Relaxed structures from a DFT study of Bi on Zn's site in Zn2SnO4 (P4122)

They can include metastable forms and reference structures, such as a clean host or a free molecule. Learned potentials proposed many of the starting structures, and made any amorphous part.

A periodic cell (BiO160Sn40Zn79, charge +3), relaxed in r2SCAN:
280
Lattice="6.133 12.266 -8.6148 6.133 12.266 8.6148 12.266 -6.133 -8.6148" pbc="T T T"
O 18.223 7.651 -15.199
Zn 16.887 6.068 -15.111
O 16.806 3.186 -13.005
O 16.84 6.058 -12.987
O 16.813 9.324 -13.031
Sn 15.314 4.693 -12.913
O 13.829 6.075 -12.864
Zn 18.364 10.947 -12.898
O 13.837 9.339 -12.838
O 19.893 9.453 -12.776
Zn 16.81 7.674 -11.831
Zn 13.636 -0.002 -10.773
Sn 13.69 3.056 -10.767
O 15.187 4.545 -10.85
O 12.32 4.558 -10.825
Zn 13.631 6.122 -10.763
Sn 13.693 9.192 -10.764
O 12.325 10.696 -10.824
O 15.192 10.679 -10.847
O 18.442 10.72 -10.805
Zn 19.772 12.289 -10.757
O 12.317 1.557 -10.714
O 15.185 1.566 -10.678
O 12.32 7.694 -10.712
O 15.187 7.704 -10.684
O 18.478 7.701 -10.749
Sn 19.815 9.239 -10.662
O 18.448 13.831 -10.717
O 21.322 13.839 -10.692
Zn 10.701 4.571 -9.698
Zn 16.812 4.553 -9.673
Zn 10.709 10.679 -9.71
Zn 16.816 10.711 -9.667
Zn 12.222 -4.773 -8.716
O 13.818 0.052 -8.667
O 13.836 2.915 -8.695
O 13.829 6.183 -8.673
O 7.707 9.053 -8.696
O 13.841 9.052 -8.696
O 13.834 12.318 -8.665
O 19.963 12.321 -8.671
O 19.972 15.186 -8.702
O 10.694 0.046 -8.552
Zn 12.254 1.381 -8.62
Sn 15.322 1.423 -8.608
O 10.696 6.185 -8.562
O 16.832 6.186 -8.568
Zn 12.265 7.498 -8.617
Zn 18.382 7.504 -8.582
Sn 9.195 7.555 -8.618
Sn 15.328 7.557 -8.612
O 7.696 12.343 -8.636
O 10.711 12.308 -8.572
O 16.832 12.326 -8.554
Zn 12.284 13.633 -8.617
Zn 18.394 13.648 -8.612
Sn 15.332 13.7 -8.613
Sn 21.463 13.696 -8.619
O 10.686 2.918 -8.536
O 16.829 9.048 -8.535
O 10.681 9.056 -8.531
O 16.817 15.193 -8.532
Zn 13.807 -1.555 -7.564
Zn 19.935 16.83 -7.552
Zn 7.686 4.566 -7.546
Zn 13.813 4.566 -7.544
Zn 7.677 10.68 -7.549
Zn 13.827 10.696 -7.546
Zn 19.956 10.735 -7.502
O 9.313 -4.561 -6.558
O 9.429 13.772 -6.606
Sn 10.727 -3.021 -6.493
Zn 10.886 0.008 -6.464
O 9.336 1.568 -6.548
O 12.201 1.554 -6.514
O 15.475 1.56 -6.536
Sn 10.825 3.06 -6.465
Zn 10.88 6.115 -6.467
Zn 17.008 6.13 -6.457
O 6.073 7.696 -6.516
O 9.331 7.703 -6.544
O 12.205 7.684 -6.524
O 15.471 7.706 -6.546
O 18.33 7.695 -6.504
Sn 4.693 9.184 -6.47
Sn 10.832 9.175 -6.47
Sn 16.962 9.2 -6.458
Zn 10.935 12.226 -6.482
Zn 17.013 12.268 -6.459
O 12.203 13.829 -6.51
O 15.471 13.842 -6.544
O 18.338 13.83 -6.517
O 21.603 13.837 -6.547
Sn 16.966 15.331 -6.462
Sn 10.888 15.37 -6.477
Zn 17.018 18.394 -6.461
O 12.199 -1.622 -6.399
O 9.294 -1.544 -6.375
O 9.33 4.547 -6.38
O 15.462 4.549 -6.381
O 12.202 4.555 -6.408
O 6.058 10.71 -6.393
O 12.202 10.684 -6.404
O 15.466 10.685 -6.383
O 18.33 10.704 -6.402
O 15.474 16.82 -6.376
O 18.339 16.833 -6.403
O 21.588 16.808 -6.376
O 12.227 16.863 -6.394
O 9.32 10.676 -6.347
Zn 7.691 1.552 -5.393
Zn 13.818 1.576 -5.395
Zn 7.686 7.659 -5.392
Zn 13.823 7.684 -5.393
Bi 7.679 13.816 -5.373
Zn 13.841 13.822 -5.383
Zn 19.953 13.817 -5.389
Zn 19.924 19.957 -5.372
O 10.688 -0.059 -4.362
O 4.559 3.21 -4.393
O 10.682 3.198 -4.393
O 16.816 3.211 -4.389
O 4.569 6.065 -4.361
O 10.693 6.056 -4.366
O 16.827 6.068 -4.36
O 10.717 9.291 -4.388
O 16.816 9.343 -4.39
O 10.636 12.2 -4.367
O 16.824 12.206 -4.363
O 10.612 15.433 -4.409
O 16.817 15.47 -4.392
O 16.838 18.337 -4.362
O 10.737 18.359 -4.367
Zn 6.127 -1.382 -4.307
Sn 9.182 -1.431 -4.293
O 13.831 -0.051 -4.253
Zn 6.13 4.743 -4.308
Sn 9.19 4.685 -4.31
Zn 12.259 4.744 -4.313
Sn 15.323 4.701 -4.312
O 13.819 6.07 -4.257
Zn 6.058 10.75 -4.267
Sn 9.241 10.723 -4.272
Sn 15.324 10.832 -4.313
Zn 12.269 10.889 -4.309
Zn 18.39 10.896 -4.31
O 13.817 12.204 -4.26
O 19.962 12.204 -4.252
Sn 9.239 17.029 -4.285
Zn 12.296 17.03 -4.297
Sn 15.336 16.966 -4.306
Zn 18.393 17.016 -4.305
O 7.69 -0.057 -4.245
O 7.698 3.197 -4.224
O 13.834 3.206 -4.227
O 7.69 6.064 -4.248
O 7.698 9.31 -4.206
O 13.835 9.337 -4.233
O 19.969 9.34 -4.232
O 7.643 12.079 -4.18
O 13.83 15.475 -4.231
O 19.972 15.465 -4.225
O 13.844 18.348 -4.247
Zn 4.595 1.561 -3.26
Zn 16.824 7.694 -3.255
Zn 10.693 1.572 -3.222
Zn 10.706 7.644 -3.213
Zn 4.562 7.661 -3.215
Zn 10.714 13.808 -3.2
Zn 16.84 13.826 -3.238
Zn 10.715 19.986 -3.222
Zn 16.839 19.952 -3.232
Sn 7.557 3.06 -2.151
Sn 13.689 3.066 -2.156
O 2.919 4.547 -2.234
O 9.049 4.548 -2.237
O 6.181 4.559 -2.207
O 12.313 4.562 -2.214
O 15.181 4.554 -2.24
Zn 13.629 6.124 -2.163
Sn 13.686 9.197 -2.168
Sn 19.821 9.204 -2.169
O 6.179 10.675 -2.191
O 9.046 10.679 -2.219
O 12.308 10.699 -2.223
O 15.179 10.688 -2.242
O 18.449 10.696 -2.204
Zn 13.643 12.262 -2.157
Sn 13.7 15.326 -2.158
O 9.06 16.82 -2.232
O 12.317 16.824 -2.221
O 15.186 16.817 -2.238
Zn 13.646 18.397 -2.154
Sn 13.697 21.462 -2.153
Zn 7.503 -0.003 -2.148
O 2.918 1.571 -2.125
O 6.18 1.562 -2.09
O 9.05 1.571 -2.068
Zn 7.504 6.117 -2.146
O 6.179 7.682 -2.086
O 9.056 7.703 -2.064
O 12.32 7.692 -2.093
O 15.185 7.709 -2.084
O 18.456 7.692 -2.125
Sn 7.555 9.17 -2.124
O 12.321 13.826 -2.102
O 15.19 13.837 -2.075
O 9.019 13.853 -2.077
O 12.325 19.962 -2.096
O 15.193 19.979 -2.07
Zn 7.486 12.22 -2.049
Zn 4.568 4.586 -1.09
Zn 10.698 4.574 -1.083
Zn 16.826 4.562 -1.096
Zn 10.72 10.695 -1.058
Zn 16.825 10.72 -1.096
Zn 10.729 16.839 -1.061
Sn 3.098 1.417 -0.101
O 1.581 2.89 -0.078
O 7.698 2.921 -0.077
O 7.691 6.191 -0.052
O 13.818 6.183 -0.061
O 7.707 9.056 -0.067
O 13.836 9.064 -0.094
O 13.824 12.323 -0.066
O 13.836 15.186 -0.089
O 13.825 18.451 -0.059
O 16.81 6.187 0.044
Zn 6.127 7.503 0.013
Zn 12.254 7.509 -0.001
Sn 9.196 7.558 0.01
Sn 15.302 7.562 -0.026
O 7.69 12.327 -0.026
O 10.697 12.322 0.047
Zn 12.267 13.643 0.002
Sn 9.204 13.693 0.013
Sn 15.328 13.694 -0.004
O 7.702 15.189 -0.025
Zn 12.265 19.771 -0.003
O 4.547 2.925 0.085
O 4.555 6.176 0.073
O 10.694 6.185 0.056
O 4.548 9.045 0.087
O 10.684 9.054 0.087
O 16.812 9.051 0.07
O 10.681 15.189 0.079
O 10.699 18.456 0.054
O 10.684 21.327 0.08
Zn 7.719 4.577 1.068
Zn 7.685 10.694 1.109
Zn 13.786 10.715 1.059
O 6.079 7.712 2.102
O 9.34 7.704 2.077
O 12.201 7.697 2.095
O 9.343 13.838 2.076
O 12.205 13.828 2.095
Zn 4.774 6.157 2.153
Sn 4.693 9.202 2.156
Sn 10.826 9.196 2.158
O 6.061 10.703 2.21
O 9.337 10.686 2.24
O 12.198 10.697 2.211
Zn 10.887 12.263 2.157
Sn 10.835 15.331 2.153
O 9.343 16.823 2.238
O 12.206 16.832 2.205
Zn 10.886 18.391 2.152
O 3.167 4.487 2.261
Zn 7.695 7.692 3.232
Zn 7.69 13.82 3.225
O 10.686 9.339 4.23
Sn 9.197 10.831 4.309
Zn 6.127 10.885 4.304
O 10.702 12.201 4.253
Sn 9.196 16.963 4.306
O 7.704 9.343 4.393
O 7.692 12.201 4.353
O 6.188 10.698 6.413
O 9.05 10.699 6.384
Zn 7.5 12.251 6.435

A periodic cell (BiO160Sn40Zn79, charge +1), relaxed in r2SCAN:
280
Lattice="6.133 12.266 -8.6148 6.133 12.266 8.6148 12.266 -6.133 -8.6148" pbc="T T T"
O 18.157 7.662 -15.249
Zn 16.89 6.08 -15.113
O 16.812 3.191 -13.002
O 16.835 6.066 -12.981
O 16.811 9.326 -13.039
Sn 15.319 4.694 -12.913
O 13.83 6.073 -12.862
Zn 18.382 10.945 -12.908
O 13.843 9.336 -12.839
O 19.926 9.498 -12.734
Zn 16.82 7.69 -11.838
O 15.195 10.679 -10.851
Zn 13.639 -0.002 -10.773
Sn 13.691 3.056 -10.767
O 15.186 4.547 -10.848
O 12.322 4.559 -10.823
Zn 13.633 6.125 -10.764
Sn 13.696 9.192 -10.77
O 12.33 10.693 -10.833
O 18.442 10.74 -10.785
Zn 19.78 12.293 -10.764
O 12.319 1.558 -10.716
O 15.187 1.568 -10.68
O 12.322 7.695 -10.716
O 15.192 7.705 -10.684
O 18.476 7.721 -10.742
Sn 19.821 9.262 -10.675
O 18.454 13.839 -10.717
O 21.33 13.852 -10.689
Zn 10.702 4.574 -9.699
Zn 16.816 4.557 -9.672
Zn 10.713 10.68 -9.718
Zn 16.821 10.717 -9.67
Zn 12.219 -4.787 -8.697
O 13.825 0.052 -8.667
O 13.838 2.918 -8.697
O 13.832 6.186 -8.672
O 7.71 9.056 -8.701
O 13.842 9.056 -8.701
O 13.846 12.318 -8.673
O 19.967 12.33 -8.665
O 19.977 15.193 -8.705
O 10.697 0.052 -8.559
Zn 12.26 1.377 -8.621
Sn 15.325 1.427 -8.61
O 10.699 6.187 -8.565
O 16.833 6.192 -8.568
Zn 12.266 7.502 -8.619
Zn 18.387 7.512 -8.603
Sn 9.199 7.556 -8.622
Sn 15.328 7.562 -8.612
O 7.712 12.342 -8.643
O 10.733 12.304 -8.606
O 16.836 12.331 -8.551
Zn 12.29 13.632 -8.623
Zn 18.4 13.647 -8.614
Sn 15.34 13.703 -8.617
Sn 21.467 13.702 -8.619
O 10.685 2.922 -8.54
O 10.682 9.056 -8.537
O 16.824 9.055 -8.533
O 16.824 15.198 -8.532
Zn 13.815 -1.561 -7.558
Zn 19.939 16.835 -7.553
Zn 7.687 4.567 -7.547
Zn 13.816 4.568 -7.546
Zn 7.684 10.687 -7.549
Zn 13.826 10.7 -7.549
Zn 19.96 10.735 -7.511
O 9.5 13.787 -6.651
O 9.338 1.573 -6.551
O 9.336 7.704 -6.552
Sn 10.724 -3.03 -6.509
Zn 10.893 0.004 -6.466
O 12.204 1.559 -6.52
O 15.474 1.565 -6.539
Sn 10.828 3.064 -6.471
Zn 10.886 6.125 -6.466
Zn 17.018 6.133 -6.461
O 6.076 7.699 -6.516
O 12.206 7.692 -6.526
O 15.472 7.708 -6.546
O 18.335 7.699 -6.511
Sn 4.701 9.19 -6.464
Sn 10.832 9.185 -6.473
Sn 16.964 9.2 -6.46
Zn 10.943 12.246 -6.486
Zn 17.023 12.271 -6.459
O 12.241 13.84 -6.523
O 15.481 13.844 -6.546
O 18.346 13.833 -6.515
O 21.608 13.844 -6.548
Sn 16.971 15.332 -6.462
Sn 10.893 15.359 -6.49
Zn 17.019 18.393 -6.461
O 12.195 -1.618 -6.414
O 9.296 -1.542 -6.38
O 9.333 4.549 -6.386
O 12.203 4.56 -6.415
O 15.466 4.551 -6.385
O 6.063 10.713 -6.399
O 12.205 10.69 -6.41
O 15.467 10.685 -6.383
O 18.334 10.703 -6.403
O 15.474 16.818 -6.375
O 18.342 16.832 -6.402
O 21.589 16.81 -6.376
O 12.228 16.861 -6.402
O 9.323 10.673 -6.347
Zn 7.696 1.55 -5.394
Zn 13.821 1.579 -5.393
Zn 7.694 7.664 -5.393
Zn 13.822 7.688 -5.396
Bi 7.679 13.816 -5.389
Zn 13.848 13.825 -5.387
Zn 19.962 13.82 -5.39
Zn 19.924 19.957 -5.374
O 10.692 -0.057 -4.369
O 4.556 3.206 -4.394
O 10.686 3.199 -4.402
O 16.816 3.213 -4.393
O 4.564 6.068 -4.361
O 10.691 6.061 -4.37
O 16.827 6.072 -4.364
O 10.718 9.295 -4.393
O 16.816 9.343 -4.391
O 10.645 12.198 -4.362
O 16.823 12.206 -4.361
O 10.64 15.448 -4.412
O 16.82 15.47 -4.392
O 16.835 18.338 -4.36
O 10.735 18.357 -4.367
Zn 6.131 -1.378 -4.312
Sn 9.19 -1.432 -4.3
O 7.696 -0.06 -4.251
O 13.844 -0.026 -4.252
Sn 9.193 4.686 -4.315
Sn 15.322 4.705 -4.315
Zn 6.132 4.752 -4.311
Zn 12.26 4.753 -4.316
O 7.697 6.061 -4.254
O 13.822 6.075 -4.264
Sn 9.232 10.727 -4.262
Zn 6.076 10.779 -4.266
Sn 15.322 10.833 -4.315
Zn 12.261 10.899 -4.313
Zn 18.392 10.895 -4.309
O 13.82 12.208 -4.261
O 19.964 12.205 -4.255
Sn 9.231 17.024 -4.279
Zn 12.286 17.021 -4.303
Sn 15.336 16.966 -4.307
Zn 18.396 17.02 -4.305
O 7.708 3.194 -4.23
O 13.837 3.212 -4.23
O 7.711 9.281 -4.199
O 13.833 9.341 -4.24
O 19.971 9.339 -4.229
O 13.838 15.473 -4.228
O 19.976 15.465 -4.221
O 13.84 18.342 -4.249
O 7.663 12.037 -4.135
Zn 4.595 1.559 -3.258
Zn 10.707 1.569 -3.235
Zn 4.566 7.666 -3.216
Zn 10.698 7.651 -3.216
Zn 16.827 7.694 -3.249
Zn 10.709 13.813 -3.211
Zn 16.84 13.826 -3.238
Zn 10.715 19.98 -3.231
Zn 16.841 19.957 -3.237
Zn 7.509 -0.005 -2.155
Sn 7.567 3.06 -2.161
Sn 13.694 3.072 -2.16
O 9.058 4.547 -2.243
O 2.921 4.552 -2.238
O 6.191 4.56 -2.216
O 12.315 4.565 -2.218
O 15.183 4.557 -2.247
Zn 7.507 6.119 -2.153
Zn 13.626 6.129 -2.169
Sn 13.68 9.2 -2.176
Sn 19.824 9.203 -2.163
O 9.064 10.646 -2.203
O 6.175 10.666 -2.173
O 12.309 10.703 -2.223
O 15.177 10.691 -2.248
O 18.453 10.698 -2.205
Zn 13.64 12.262 -2.158
Sn 13.702 15.327 -2.157
O 9.079 16.849 -2.209
O 12.323 16.825 -2.218
O 15.19 16.818 -2.238
Zn 13.643 18.396 -2.155
Sn 13.699 21.46 -2.159
O 2.922 1.574 -2.125
O 6.193 1.561 -2.105
O 9.063 1.572 -2.072
O 6.178 7.677 -2.084
O 9.055 7.689 -2.058
O 12.315 7.695 -2.102
O 15.175 7.711 -2.095
O 18.454 7.694 -2.117
Sn 7.555 9.169 -2.127
Zn 7.484 12.233 -2.074
O 12.322 13.83 -2.103
O 15.191 13.838 -2.076
O 9.032 13.868 -2.072
O 12.324 19.963 -2.098
O 15.194 19.977 -2.073
Zn 4.574 4.586 -1.094
Zn 10.702 4.576 -1.086
Zn 16.825 4.56 -1.099
Zn 10.718 10.692 -1.058
Zn 16.823 10.719 -1.098
Zn 10.73 16.843 -1.058
Sn 3.122 1.419 -0.096
O 1.597 2.897 -0.083
O 7.712 2.924 -0.088
O 7.693 6.184 -0.052
O 13.807 6.183 -0.069
O 7.706 9.044 -0.065
O 13.818 9.065 -0.105
O 13.827 12.324 -0.065
O 13.839 15.187 -0.089
O 13.83 18.452 -0.06
O 16.788 6.179 0.02
Zn 6.129 7.499 0.012
Zn 12.25 7.511 -0.003
Sn 9.197 7.552 0.012
Sn 15.294 7.562 -0.033
O 16.774 9.068 0.046
O 7.694 12.33 -0.038
O 10.7 12.323 0.048
Zn 12.268 13.641 0.001
Sn 9.206 13.695 0.006
Sn 15.331 13.695 -0.005
O 7.71 15.194 -0.031
Zn 12.269 19.772 -0.001
O 4.58 2.938 0.055
O 4.556 6.181 0.067
O 10.695 6.182 0.056
O 4.547 9.048 0.089
O 10.682 9.051 0.089
O 10.688 15.19 0.083
O 10.703 18.463 0.06
O 10.689 21.329 0.083
Zn 7.715 4.571 1.067
Zn 7.685 10.695 1.082
Zn 13.792 10.707 1.056
O 15.405 7.718 2.041
O 6.075 7.706 2.103
O 9.333 7.702 2.077
O 12.193 7.695 2.1
O 9.344 13.84 2.072
O 12.207 13.828 2.097
Zn 4.763 6.148 2.152
Sn 4.696 9.2 2.153
Sn 10.821 9.192 2.156
O 6.067 10.701 2.203
O 9.332 10.685 2.234
O 12.196 10.693 2.205
Zn 10.887 12.263 2.153
Sn 10.837 15.331 2.155
O 9.343 16.821 2.237
O 12.207 16.831 2.202
Zn 10.89 18.396 2.155
O 3.183 4.503 2.257
Zn 7.692 7.688 3.231
Zn 7.694 13.822 3.224
O 10.682 9.339 4.225
O 10.698 12.2 4.248
Sn 9.193 10.832 4.303
Zn 6.128 10.89 4.303
Sn 9.197 16.962 4.304
O 7.705 9.338 4.389
O 7.693 12.204 4.354
O 6.191 10.697 6.41
O 9.051 10.693 6.377
Zn 7.502 12.254 6.447

A periodic cell (BiO160Sn40Zn79, charge +2, atomic moments summing to 0.9 μB), relaxed in r2SCAN:
280
Lattice="6.133 12.266 -8.6148 6.133 12.266 8.6148 12.266 -6.133 -8.6148" pbc="T T T"
O 18.214 7.657 -15.213
Zn 16.889 6.071 -15.112
O 16.807 3.187 -13.006
O 16.84 6.062 -12.987
O 16.816 9.326 -13.035
Sn 15.316 4.694 -12.913
O 13.831 6.076 -12.865
Zn 18.369 10.951 -12.902
O 13.844 9.338 -12.837
O 19.913 9.452 -12.77
Zn 16.812 7.681 -11.834
Zn 13.638 0 -10.773
Sn 13.692 3.058 -10.766
O 15.191 4.547 -10.849
O 12.322 4.56 -10.824
Zn 13.632 6.124 -10.763
O 18.479 7.706 -10.75
Sn 13.694 9.193 -10.766
O 12.328 10.697 -10.823
O 15.195 10.68 -10.848
O 18.446 10.722 -10.805
Zn 19.776 12.29 -10.76
O 12.319 1.56 -10.713
O 15.187 1.568 -10.678
O 12.323 7.695 -10.714
O 15.19 7.706 -10.684
Sn 19.817 9.243 -10.666
O 18.452 13.833 -10.719
O 21.326 13.841 -10.691
Zn 10.702 4.572 -9.698
Zn 16.815 4.556 -9.672
Zn 10.71 10.683 -9.711
Zn 16.821 10.714 -9.669
Zn 12.225 -4.772 -8.716
O 13.823 0.053 -8.667
O 13.839 2.917 -8.696
O 13.834 6.184 -8.673
O 7.71 9.056 -8.697
O 13.844 9.054 -8.698
O 13.836 12.32 -8.665
O 19.967 12.325 -8.671
O 19.976 15.188 -8.704
O 10.695 0.048 -8.552
Zn 12.257 1.379 -8.62
Sn 15.325 1.426 -8.608
O 10.698 6.186 -8.563
O 16.836 6.188 -8.569
Zn 12.268 7.496 -8.618
Zn 18.385 7.506 -8.587
Sn 9.2 7.556 -8.619
Sn 15.33 7.559 -8.612
O 7.701 12.345 -8.634
O 10.714 12.31 -8.575
O 16.833 12.329 -8.556
Zn 12.285 13.633 -8.618
Zn 18.398 13.646 -8.613
Sn 15.335 13.701 -8.614
Sn 21.467 13.699 -8.619
O 10.686 2.921 -8.536
O 10.683 9.059 -8.532
O 16.829 9.052 -8.535
O 16.819 15.196 -8.532
Zn 13.811 -1.555 -7.563
Zn 19.938 16.83 -7.552
Zn 7.688 4.567 -7.546
Zn 13.816 4.567 -7.545
Zn 7.68 10.682 -7.549
Zn 13.829 10.697 -7.547
Zn 19.959 10.736 -7.506
O 9.308 -4.556 -6.562
O 9.44 13.782 -6.609
Sn 10.728 -3.02 -6.496
Zn 10.89 0.008 -6.464
O 9.339 1.57 -6.549
O 12.203 1.557 -6.514
O 15.476 1.561 -6.536
Sn 10.827 3.063 -6.466
Zn 10.883 6.119 -6.466
Zn 17.014 6.132 -6.457
O 6.077 7.699 -6.515
O 9.335 7.708 -6.547
O 12.206 7.687 -6.524
O 15.473 7.709 -6.546
O 18.333 7.698 -6.506
Sn 4.698 9.186 -6.469
Sn 10.835 9.18 -6.471
Sn 16.964 9.202 -6.459
Zn 10.938 12.23 -6.48
Zn 17.02 12.271 -6.459
O 12.209 13.832 -6.511
O 15.473 13.846 -6.545
O 18.341 13.833 -6.517
O 21.605 13.84 -6.547
Sn 16.969 15.333 -6.462
Sn 10.89 15.37 -6.479
Zn 17.023 18.395 -6.46
O 12.202 -1.621 -6.402
O 9.296 -1.544 -6.376
O 9.331 4.549 -6.382
O 15.465 4.55 -6.382
O 12.203 4.558 -6.411
O 6.061 10.713 -6.394
O 12.206 10.686 -6.405
O 15.467 10.687 -6.383
O 18.334 10.706 -6.403
O 15.475 16.82 -6.375
O 18.342 16.832 -6.403
O 21.59 16.808 -6.375
O 12.229 16.862 -6.397
O 9.322 10.68 -6.346
Zn 7.695 1.553 -5.393
Zn 13.821 1.577 -5.393
Zn 7.693 7.664 -5.392
Zn 13.825 7.685 -5.393
Bi 7.676 13.812 -5.378
Zn 13.843 13.823 -5.385
Zn 19.957 13.819 -5.389
Zn 19.926 19.959 -5.372
O 10.688 -0.055 -4.364
O 4.557 3.209 -4.394
O 10.683 3.199 -4.397
O 16.817 3.211 -4.389
O 4.565 6.069 -4.362
O 10.691 6.06 -4.368
O 16.828 6.071 -4.361
O 10.718 9.294 -4.39
O 16.817 9.345 -4.391
O 10.639 12.202 -4.364
O 16.823 12.209 -4.362
O 10.621 15.437 -4.41
O 16.819 15.472 -4.392
O 16.837 18.339 -4.361
O 10.738 18.358 -4.365
Zn 6.129 -1.376 -4.306
Sn 9.186 -1.429 -4.294
O 13.838 -0.049 -4.255
Sn 9.191 4.687 -4.311
Sn 15.324 4.703 -4.313
Zn 6.132 4.752 -4.309
Zn 12.261 4.752 -4.314
O 13.823 6.073 -4.259
Sn 9.242 10.726 -4.269
Zn 6.061 10.761 -4.267
Sn 15.325 10.834 -4.314
Zn 12.268 10.893 -4.309
Zn 18.391 10.899 -4.31
O 13.819 12.207 -4.26
O 19.964 12.206 -4.252
Sn 9.24 17.027 -4.285
Zn 12.295 17.026 -4.298
Sn 15.337 16.968 -4.306
Zn 18.395 17.021 -4.306
O 7.694 -0.056 -4.245
O 7.703 3.196 -4.225
O 13.839 3.205 -4.226
O 7.695 6.067 -4.249
O 7.704 9.309 -4.204
O 13.836 9.339 -4.234
O 19.971 9.341 -4.231
O 7.651 12.076 -4.166
O 13.833 15.475 -4.23
O 19.974 15.465 -4.222
O 13.842 18.345 -4.248
Zn 4.595 1.562 -3.26
Zn 16.825 7.695 -3.256
Zn 10.697 1.574 -3.226
Zn 10.705 7.647 -3.214
Zn 4.562 7.663 -3.216
Zn 10.715 13.812 -3.2
Zn 16.841 13.828 -3.238
Zn 10.717 19.986 -3.223
Zn 16.841 19.956 -3.234
Sn 7.56 3.062 -2.155
Sn 13.692 3.068 -2.158
O 2.922 4.55 -2.235
O 9.052 4.548 -2.239
O 6.185 4.561 -2.207
O 12.316 4.563 -2.214
O 15.184 4.554 -2.242
Zn 7.505 6.119 -2.15
Zn 13.629 6.126 -2.165
Sn 13.686 9.197 -2.169
Sn 19.823 9.207 -2.169
O 6.181 10.678 -2.189
O 9.052 10.675 -2.216
O 12.311 10.699 -2.222
O 15.179 10.689 -2.243
O 18.451 10.699 -2.203
Zn 13.643 12.262 -2.155
Sn 13.702 15.327 -2.157
O 9.066 16.825 -2.229
O 12.32 16.824 -2.22
O 15.188 16.817 -2.238
Zn 13.645 18.397 -2.153
Sn 13.699 21.463 -2.155
Zn 7.505 -0.001 -2.15
O 2.921 1.575 -2.123
O 6.183 1.564 -2.093
O 9.053 1.573 -2.068
O 6.179 7.684 -2.087
O 9.057 7.703 -2.063
O 12.319 7.693 -2.096
O 15.185 7.71 -2.086
O 18.457 7.696 -2.125
Sn 7.557 9.173 -2.125
Zn 7.488 12.225 -2.05
O 12.322 13.829 -2.101
O 15.191 13.838 -2.075
O 9.025 13.858 -2.075
O 12.326 19.964 -2.095
O 15.195 19.98 -2.07
Zn 4.57 4.587 -1.091
Zn 10.7 4.576 -1.085
Zn 16.827 4.564 -1.096
Zn 10.721 10.695 -1.057
Zn 16.825 10.721 -1.096
Zn 10.731 16.84 -1.06
Sn 3.103 1.419 -0.098
O 1.587 2.894 -0.08
O 7.701 2.922 -0.08
O 7.693 6.19 -0.054
O 13.819 6.184 -0.061
O 7.707 9.056 -0.067
O 13.834 9.065 -0.094
O 13.827 12.324 -0.065
O 13.838 15.187 -0.089
O 13.829 18.453 -0.058
O 16.81 6.189 0.04
Zn 6.129 7.501 0.012
Zn 12.255 7.509 -0.001
Sn 9.197 7.559 0.01
Sn 15.303 7.564 -0.027
O 7.695 12.328 -0.027
O 10.7 12.323 0.047
Zn 12.27 13.642 0.003
Sn 9.206 13.694 0.012
Sn 15.33 13.696 -0.004
O 7.707 15.191 -0.028
Zn 12.268 19.77 -0.002
O 4.553 2.929 0.081
O 4.557 6.178 0.072
O 10.694 6.186 0.055
O 4.549 9.047 0.088
O 10.684 9.055 0.088
O 16.807 9.056 0.066
O 10.683 15.19 0.08
O 10.702 18.459 0.054
O 10.687 21.33 0.081
Zn 7.721 4.576 1.066
Zn 7.688 10.695 1.105
Zn 13.789 10.714 1.06
O 6.078 7.709 2.103
O 9.338 7.706 2.076
O 12.201 7.699 2.097
O 9.345 13.839 2.075
O 12.207 13.829 2.096
Zn 4.772 6.155 2.153
Sn 4.696 9.202 2.156
Sn 10.826 9.196 2.159
O 6.065 10.703 2.209
O 9.338 10.688 2.239
O 12.199 10.698 2.21
Zn 10.889 12.265 2.158
Sn 10.836 15.332 2.154
O 9.344 16.824 2.238
O 12.207 16.832 2.203
Zn 10.89 18.395 2.153
O 3.172 4.491 2.261
Zn 7.696 7.693 3.233
Zn 7.692 13.821 3.225
O 10.687 9.34 4.229
Sn 9.197 10.833 4.308
Zn 6.128 10.889 4.304
O 10.7 12.204 4.252
Sn 9.196 16.964 4.305
O 7.707 9.341 4.393
O 7.694 12.203 4.354
O 6.191 10.7 6.415
O 9.052 10.7 6.384
Zn 7.502 12.253 6.437
